Relaxed surfaces of Ni2Li3Zn8 (I-43m)

Miller indices refer to the conventional cell with roughly a = 8.8 Å. A slab's termination, or an adsorbate's site, needn't be the most stable one. Unless it was free, the lattice is the bulk crystal's, which may come from another functional.

A (110) slab with H added as an adsorbate (1 H, 12 Li, 8 Ni and 32 Zn atoms), relaxed in RPBE with the first 35 atoms held:
53
Lattice="7.8584 0 0 -2.6195 7.409 0 0 0 25.5042" pbc="T T F"
Li 5.911 1.239 5.834
Zn 2.879 4.071 5.782
Li -0.803 5.985 5.834
Zn 2.981 1.459 6.23
Zn 0.381 3.297 6.23
Ni 4.285 6.061 6.325
Zn 5.444 3.832 6.605
Zn 1.799 6.41 6.605
Zn 0.504 0.713 6.827
Zn 6.212 0.045 8.277
Ni 6.946 2.549 8.27
Zn -2.028 5.871 8.277
Ni 0.088 7.399 8.27
Zn 4.456 1.968 8.42
Li 1.828 2.585 8.409
Li 3.405 4.815 8.383
Zn 0.37 4.857 8.42
Zn 0.521 0.737 9.58
Zn 5.495 3.889 9.996
Zn 1.834 6.477 9.996
Zn 2.928 1.279 10.53
Zn 0.23 3.187 10.53
Ni 4.34 6.138 10.499
Li 6.042 1.295 10.581
Li -0.793 6.128 10.581
Zn 2.852 4.034 10.839
Zn 0.233 0.329 12.165
Li 4.446 2.423 12.423
Li 0.803 5 12.423
Ni 1.721 2.433 12.505
Zn 5.547 4.984 12.474
Zn 2.85 6.891 12.474
Zn 2.876 0.184 13.008
Zn -0.785 2.773 13.008
Zn 3.141 4.442 13.424
Zn 5.607 1.174 14.554
Zn -0.762 5.677 14.553
Li 4.451 6.295 14.621
Li 0.784 1.109 14.661
Zn 3.199 2.162 14.729
Zn 0.973 3.737 14.73
Ni 5.317 3.698 14.763
Ni 1.715 6.246 14.763
Zn 3.177 4.493 16.149
Zn 2.818 0.128 16.428
Zn -0.817 2.701 16.428
Zn 5.704 5.214 16.746
Zn 3.012 7.115 16.748
Ni 1.72 2.431 16.769
Zn 0.3 0.425 17.232
Li 4.362 2.364 17.247
Li 0.776 4.898 17.25
H 2.512 3.546 17.649

A (110) slab with OH added as an adsorbate (1 H, 12 Li, 8 Ni, 1 O and 32 Zn atoms), relaxed in RPBE with the first 35 atoms held:
54
Lattice="7.8584 0 0 -2.6195 7.409 0 0 0 25.5042" pbc="T T F"
Li 5.911 1.239 5.834
Zn 2.879 4.071 5.782
Li -0.803 5.985 5.834
Zn 2.981 1.459 6.23
Zn 0.381 3.297 6.23
Ni 4.285 6.061 6.325
Zn 5.444 3.832 6.605
Zn 1.799 6.41 6.605
Zn 0.504 0.713 6.827
Zn 6.212 0.045 8.277
Ni 6.946 2.549 8.27
Zn -2.028 5.871 8.277
Ni 0.088 7.399 8.27
Zn 4.456 1.968 8.42
Li 1.828 2.585 8.409
Li 3.405 4.815 8.383
Zn 0.37 4.857 8.42
Zn 0.521 0.737 9.58
Zn 5.495 3.889 9.996
Zn 1.834 6.477 9.996
Zn 2.928 1.279 10.53
Zn 0.23 3.187 10.53
Ni 4.34 6.138 10.499
Li 6.042 1.295 10.581
Li -0.793 6.128 10.581
Zn 2.852 4.034 10.839
Zn 0.233 0.329 12.165
Li 4.446 2.423 12.423
Li 0.803 5 12.423
Ni 1.721 2.433 12.505
Zn 5.547 4.984 12.474
Zn 2.85 6.891 12.474
Zn 2.876 0.184 13.008
Zn -0.785 2.773 13.008
Zn 3.141 4.442 13.424
Zn 5.582 1.169 14.48
Zn -0.758 5.653 14.48
Li 4.512 6.38 14.585
Li 0.798 1.129 14.662
Ni 5.325 3.693 14.752
Ni 1.707 6.251 14.752
Zn 3.193 2.166 14.881
Zn 0.978 3.732 14.881
Zn 3.31 4.681 15.979
Zn 6.927 2.556 16.453
Zn 0.101 7.383 16.453
Zn 5.91 5.098 16.756
Zn 2.836 7.271 16.756
Ni 1.591 2.25 16.859
Zn 0.175 0.247 17.223
Li 4.013 2.61 17.699
Li 1.123 4.653 17.699
O 2.329 3.294 18.451
H 2.021 2.859 19.262

A (110) slab with OH added as an adsorbate (1 H, 12 Li, 8 Ni, 1 O and 32 Zn atoms), relaxed in RPBE with the first 35 atoms held:
54
Lattice="7.8584 0 0 -2.6195 7.409 0 0 0 25.5042" pbc="T T F"
Li 5.911 1.239 5.834
Zn 2.879 4.071 5.782
Li -0.803 5.985 5.834
Zn 2.981 1.459 6.23
Zn 0.381 3.297 6.23
Ni 4.285 6.061 6.325
Zn 5.444 3.832 6.605
Zn 1.799 6.41 6.605
Zn 0.504 0.713 6.827
Zn 6.212 0.045 8.277
Ni 6.946 2.549 8.27
Zn -2.028 5.871 8.277
Ni 0.088 7.399 8.27
Zn 4.456 1.968 8.42
Li 1.828 2.585 8.409
Li 3.405 4.815 8.383
Zn 0.37 4.857 8.42
Zn 0.521 0.737 9.58
Zn 5.495 3.889 9.996
Zn 1.834 6.477 9.996
Zn 2.928 1.279 10.53
Zn 0.23 3.187 10.53
Ni 4.34 6.138 10.499
Li 6.042 1.295 10.581
Li -0.793 6.128 10.581
Zn 2.852 4.034 10.839
Zn 0.233 0.329 12.165
Li 4.446 2.423 12.423
Li 0.803 5 12.423
Ni 1.721 2.433 12.505
Zn 5.547 4.984 12.474
Zn 2.85 6.891 12.474
Zn 2.876 0.184 13.008
Zn -0.785 2.773 13.008
Zn 3.141 4.442 13.424
Zn 5.587 1.172 14.445
Zn -0.757 5.658 14.444
Li 0.774 1.094 14.598
Ni 5.305 3.697 14.739
Ni 1.717 6.234 14.738
Li 4.477 6.331 14.659
Zn 3.203 2.169 14.884
Zn 0.977 3.743 14.884
Zn 3.291 4.654 16.136
Zn 6.875 2.526 16.456
Zn 0.092 7.323 16.46
Ni 1.452 2.052 16.657
Zn 6.015 5.047 16.734
Zn 2.756 7.35 16.735
Zn 0.095 0.133 17.259
Li 3.946 2.529 17.672
Li 1.075 4.552 17.681
O 2.889 4.075 18.165
H 3.34 4.712 18.746

A (110) slab (12 Li, 8 Ni and 32 Zn atoms), relaxed in RPBE with the first 35 atoms held:
52
Lattice="7.8584 0 0 -2.6195 7.409 0 0 0 25.5042" pbc="T T F"
Li 5.911 1.239 5.834
Zn 2.879 4.071 5.782
Li -0.803 5.985 5.834
Zn 2.981 1.459 6.23
Zn 0.381 3.297 6.23
Ni 4.285 6.061 6.325
Zn 5.444 3.832 6.605
Zn 1.799 6.41 6.605
Zn 0.504 0.713 6.827
Zn 6.212 0.045 8.277
Ni 6.946 2.549 8.27
Zn -2.028 5.871 8.277
Ni 0.088 7.399 8.27
Zn 4.456 1.968 8.42
Li 1.828 2.585 8.409
Li 3.405 4.815 8.383
Zn 0.37 4.857 8.42
Zn 0.521 0.737 9.58
Zn 5.495 3.889 9.996
Zn 1.834 6.477 9.996
Zn 2.928 1.279 10.53
Zn 0.23 3.187 10.53
Ni 4.34 6.138 10.499
Li 6.042 1.295 10.581
Li -0.793 6.128 10.581
Zn 2.852 4.034 10.839
Zn 0.233 0.329 12.165
Li 4.446 2.423 12.423
Li 0.803 5 12.423
Ni 1.721 2.433 12.505
Zn 5.547 4.984 12.474
Zn 2.85 6.891 12.474
Zn 2.876 0.184 13.008
Zn -0.785 2.773 13.008
Zn 3.141 4.442 13.424
Li 0.78 1.103 14.628
Zn 5.611 1.153 14.575
Zn -0.784 5.675 14.575
Li 4.445 6.286 14.622
Zn 3.206 2.162 14.735
Zn 0.969 3.743 14.735
Ni 5.335 3.685 14.735
Ni 1.696 6.258 14.735
Zn 3.127 4.422 16.182
Zn 2.803 0.12 16.419
Zn -0.821 2.683 16.419
Ni 1.661 2.35 16.685
Zn 5.631 5.132 16.777
Zn 2.961 7.019 16.777
Zn 0.245 0.346 17.217
Li 4.43 2.286 17.192
Li 0.679 4.938 17.192

A (100) slab with H added as an adsorbate (1 H, 12 Li, 8 Ni and 32 Zn atoms), relaxed in RPBE with the first 32 atoms held:
53
Lattice="9.0741 0 0 0 9.0741 0 0 0 23.1341" pbc="T T F"
Li 0.263 2.495 5.766
Li 8.811 6.579 5.766
Zn 1.323 0.019 6.216
Zn 7.751 9.055 6.216
Zn 6.727 2.329 6.542
Zn 2.347 6.745 6.542
Li 4.537 4.537 6.942
Zn 4.283 1.696 7.548
Zn 1.649 4.312 7.464
Zn 7.426 4.762 7.464
Zn 4.791 7.378 7.548
Ni 1.898 1.911 7.728
Ni 7.176 7.163 7.728
Zn 6.335 0.304 8.489
Zn 8.741 2.668 8.452
Zn 0.333 6.406 8.452
Zn 2.74 8.77 8.489
Li 0 0 8.754
Ni 6.079 2.982 8.792
Ni 2.995 6.093 8.792
Zn 3.546 3.598 9.3
Zn 5.528 5.476 9.3
Zn 1.659 1.684 10.145
Zn 7.415 7.39 10.145
Li 4.503 1.36 10.323
Li 7.714 4.503 10.312
Li 1.36 4.571 10.312
Li 4.571 7.714 10.323
Zn 7.39 1.659 10.489
Zn 1.684 7.415 10.489
Zn 5.476 3.546 11.334
Zn 3.598 5.528 11.334
Ni 6.1 6.054 11.829
Ni 2.993 2.983 11.857
Li 0.007 9.069 11.883
Zn 8.778 6.343 12.124
Zn 2.665 0.337 12.205
Zn 0.318 2.686 12.16
Zn 6.446 8.71 12.157
Ni 1.932 7.157 12.895
Ni 7.188 1.879 13.017
Zn 7.44 4.287 13.022
Zn 4.767 1.611 13.112
Zn 1.665 4.771 13.061
Zn 4.334 7.459 13.161
Li 4.507 4.59 13.678
Zn 2.381 2.355 14.125
Zn 6.75 6.707 14.076
H 6.242 2.045 14.287
Zn 0.076 1.247 14.426
Zn 0.043 7.701 14.422
Li 6.633 0.218 14.867
Li 2.513 8.783 14.882

A (100) slab with H added as an adsorbate (1 H, 12 Li, 8 Ni and 32 Zn atoms), relaxed in RPBE with the first 32 atoms held:
53
Lattice="9.0741 0 0 0 9.0741 0 0 0 23.1341" pbc="T T F"
Li 0.263 2.495 5.766
Li 8.811 6.579 5.766
Zn 1.323 0.019 6.216
Zn 7.751 9.055 6.216
Zn 6.727 2.329 6.542
Zn 2.347 6.745 6.542
Li 4.537 4.537 6.942
Zn 4.283 1.696 7.548
Zn 1.649 4.312 7.464
Zn 7.426 4.762 7.464
Zn 4.791 7.378 7.548
Ni 1.898 1.911 7.728
Ni 7.176 7.163 7.728
Zn 6.335 0.304 8.489
Zn 8.741 2.668 8.452
Zn 0.333 6.406 8.452
Zn 2.74 8.77 8.489
Li 0 0 8.754
Ni 6.079 2.982 8.792
Ni 2.995 6.093 8.792
Zn 3.546 3.598 9.3
Zn 5.528 5.476 9.3
Zn 1.659 1.684 10.145
Zn 7.415 7.39 10.145
Li 4.503 1.36 10.323
Li 7.714 4.503 10.312
Li 1.36 4.571 10.312
Li 4.571 7.714 10.323
Zn 7.39 1.659 10.489
Zn 1.684 7.415 10.489
Zn 5.476 3.546 11.334
Zn 3.598 5.528 11.334
Ni 3.001 2.985 11.839
Ni 6.094 6.068 11.837
Li 0.006 0 11.878
Zn 0.317 2.693 12.138
Zn 8.778 6.334 12.135
Zn 2.674 0.318 12.165
Zn 6.433 8.734 12.167
Ni 1.936 7.15 12.89
Ni 7.179 1.88 13.027
Zn 7.405 4.284 13.023
Zn 4.748 1.611 13.123
Zn 1.672 4.768 13.063
Zn 4.331 7.459 13.168
Li 4.517 4.558 13.676
Zn 2.319 2.344 14.084
Zn 6.754 6.721 14.082
Zn 0.036 7.737 14.394
Zn 0.027 1.281 14.473
H 7.241 2.004 14.607
Li 6.568 0.224 14.872
Li 2.467 8.82 14.86

A (100) slab with OH added as an adsorbate (1 H, 12 Li, 8 Ni, 1 O and 32 Zn atoms), relaxed in RPBE with the first 32 atoms held:
54
Lattice="9.0741 0 0 0 9.0741 0 0 0 23.1341" pbc="T T F"
Li 0.263 2.495 5.766
Li 8.811 6.579 5.766
Zn 1.323 0.019 6.216
Zn 7.751 9.055 6.216
Zn 6.727 2.329 6.542
Zn 2.347 6.745 6.542
Li 4.537 4.537 6.942
Zn 4.283 1.696 7.548
Zn 1.649 4.312 7.464
Zn 7.426 4.762 7.464
Zn 4.791 7.378 7.548
Ni 1.898 1.911 7.728
Ni 7.176 7.163 7.728
Zn 6.335 0.304 8.489
Zn 8.741 2.668 8.452
Zn 0.333 6.406 8.452
Zn 2.74 8.77 8.489
Li 0 0 8.754
Ni 6.079 2.982 8.792
Ni 2.995 6.093 8.792
Zn 3.546 3.598 9.3
Zn 5.528 5.476 9.3
Zn 1.659 1.684 10.145
Zn 7.415 7.39 10.145
Li 4.503 1.36 10.323
Li 7.714 4.503 10.312
Li 1.36 4.571 10.312
Li 4.571 7.714 10.323
Zn 7.39 1.659 10.489
Zn 1.684 7.415 10.489
Zn 5.476 3.546 11.334
Zn 3.598 5.528 11.334
Li 0 -0.001 11.867
Ni 2.949 2.982 11.878
Ni 6.124 6.093 11.88
Zn 0.278 2.718 12.152
Zn 8.796 6.355 12.151
Zn 2.647 0.331 12.254
Zn 6.427 8.743 12.252
Ni 7.113 1.912 12.901
Ni 1.959 7.161 12.898
Zn 4.729 1.678 13.079
Zn 7.395 4.289 13.091
Zn 1.679 4.784 13.092
Zn 4.344 7.398 13.078
Li 4.538 4.537 13.7
Zn 2.199 2.29 14.1
Zn 6.88 6.781 14.101
Zn 8.879 1.293 14.457
Zn 0.197 7.78 14.459
Li 6.055 0.346 15.236
Li 3.026 8.719 15.241
O 4.556 9.011 16.166
H 4.578 8.913 17.128

A (100) slab with OH added as an adsorbate (1 H, 12 Li, 8 Ni, 1 O and 32 Zn atoms), relaxed in RPBE with the first 32 atoms held:
54
Lattice="9.0741 0 0 0 9.0741 0 0 0 23.1341" pbc="T T F"
Li 0.263 2.495 5.766
Li 8.811 6.579 5.766
Zn 1.323 0.019 6.216
Zn 7.751 9.055 6.216
Zn 6.727 2.329 6.542
Zn 2.347 6.745 6.542
Li 4.537 4.537 6.942
Zn 4.283 1.696 7.548
Zn 1.649 4.312 7.464
Zn 7.426 4.762 7.464
Zn 4.791 7.378 7.548
Ni 1.898 1.911 7.728
Ni 7.176 7.163 7.728
Zn 6.335 0.304 8.489
Zn 8.741 2.668 8.452
Zn 0.333 6.406 8.452
Zn 2.74 8.77 8.489
Li 0 0 8.754
Ni 6.079 2.982 8.792
Ni 2.995 6.093 8.792
Zn 3.546 3.598 9.3
Zn 5.528 5.476 9.3
Zn 1.659 1.684 10.145
Zn 7.415 7.39 10.145
Li 4.503 1.36 10.323
Li 7.714 4.503 10.312
Li 1.36 4.571 10.312
Li 4.571 7.714 10.323
Zn 7.39 1.659 10.489
Zn 1.684 7.415 10.489
Zn 5.476 3.546 11.334
Zn 3.598 5.528 11.334
Ni 6.086 6.08 11.821
Ni 2.979 2.975 11.868
Zn 0.307 2.702 12.015
Zn 8.797 6.353 12.043
Li 0.031 9.068 12.076
Zn 2.675 0.296 12.274
Zn 6.457 8.768 12.311
Ni 2.027 7.046 12.831
Ni 7.182 1.938 12.935
Zn 4.774 1.639 13.148
Zn 7.344 4.343 13.113
Zn 1.68 4.697 13.218
Zn 4.37 7.435 13.161
Li 4.516 4.568 13.693
Zn 6.835 6.78 14.045
Zn 2.282 2.262 14.117
Zn 8.848 2.72 14.585
Zn 0.319 6.593 14.577
Li 8.263 0.042 15.044
Li 2.17 8.625 15.037
O 0.6 8.178 15.968
H 0.519 7.887 16.888

A (100) slab (12 Li, 8 Ni and 32 Zn atoms), relaxed in RPBE with the first 32 atoms held:
52
Lattice="9.0741 0 0 0 9.0741 0 0 0 23.1341" pbc="T T F"
Li 0.263 2.495 5.766
Li 8.811 6.579 5.766
Zn 1.323 0.019 6.216
Zn 7.751 9.055 6.216
Zn 6.727 2.329 6.542
Zn 2.347 6.745 6.542
Li 4.537 4.537 6.942
Zn 4.283 1.696 7.548
Zn 1.649 4.312 7.464
Zn 7.426 4.762 7.464
Zn 4.791 7.378 7.548
Ni 1.898 1.911 7.728
Ni 7.176 7.163 7.728
Zn 6.335 0.304 8.489
Zn 8.741 2.668 8.452
Zn 0.333 6.406 8.452
Zn 2.74 8.77 8.489
Li 0 0 8.754
Ni 6.079 2.982 8.792
Ni 2.995 6.093 8.792
Zn 3.546 3.598 9.3
Zn 5.528 5.476 9.3
Zn 1.659 1.684 10.145
Zn 7.415 7.39 10.145
Li 4.503 1.36 10.323
Li 7.714 4.503 10.312
Li 1.36 4.571 10.312
Li 4.571 7.714 10.323
Zn 7.39 1.659 10.489
Zn 1.684 7.415 10.489
Zn 5.476 3.546 11.334
Zn 3.598 5.528 11.334
Ni 2.98 2.994 11.847
Ni 6.094 6.08 11.847
Li 0 -0.001 11.879
Zn 2.655 0.348 12.2
Zn 0.308 2.737 12.156
Zn 8.766 6.338 12.156
Zn 6.419 8.726 12.2
Ni 7.169 1.889 12.912
Ni 1.903 7.186 12.913
Zn 7.379 4.279 13.085
Zn 1.696 4.796 13.085
Zn 4.767 1.644 13.172
Zn 4.305 7.43 13.172
Li 4.538 4.537 13.702
Zn 2.332 2.364 14.109
Zn 6.74 6.711 14.108
Zn 9.067 1.312 14.424
Zn 0.005 7.76 14.428
Li 6.587 0.25 14.877
Li 2.485 8.825 14.878
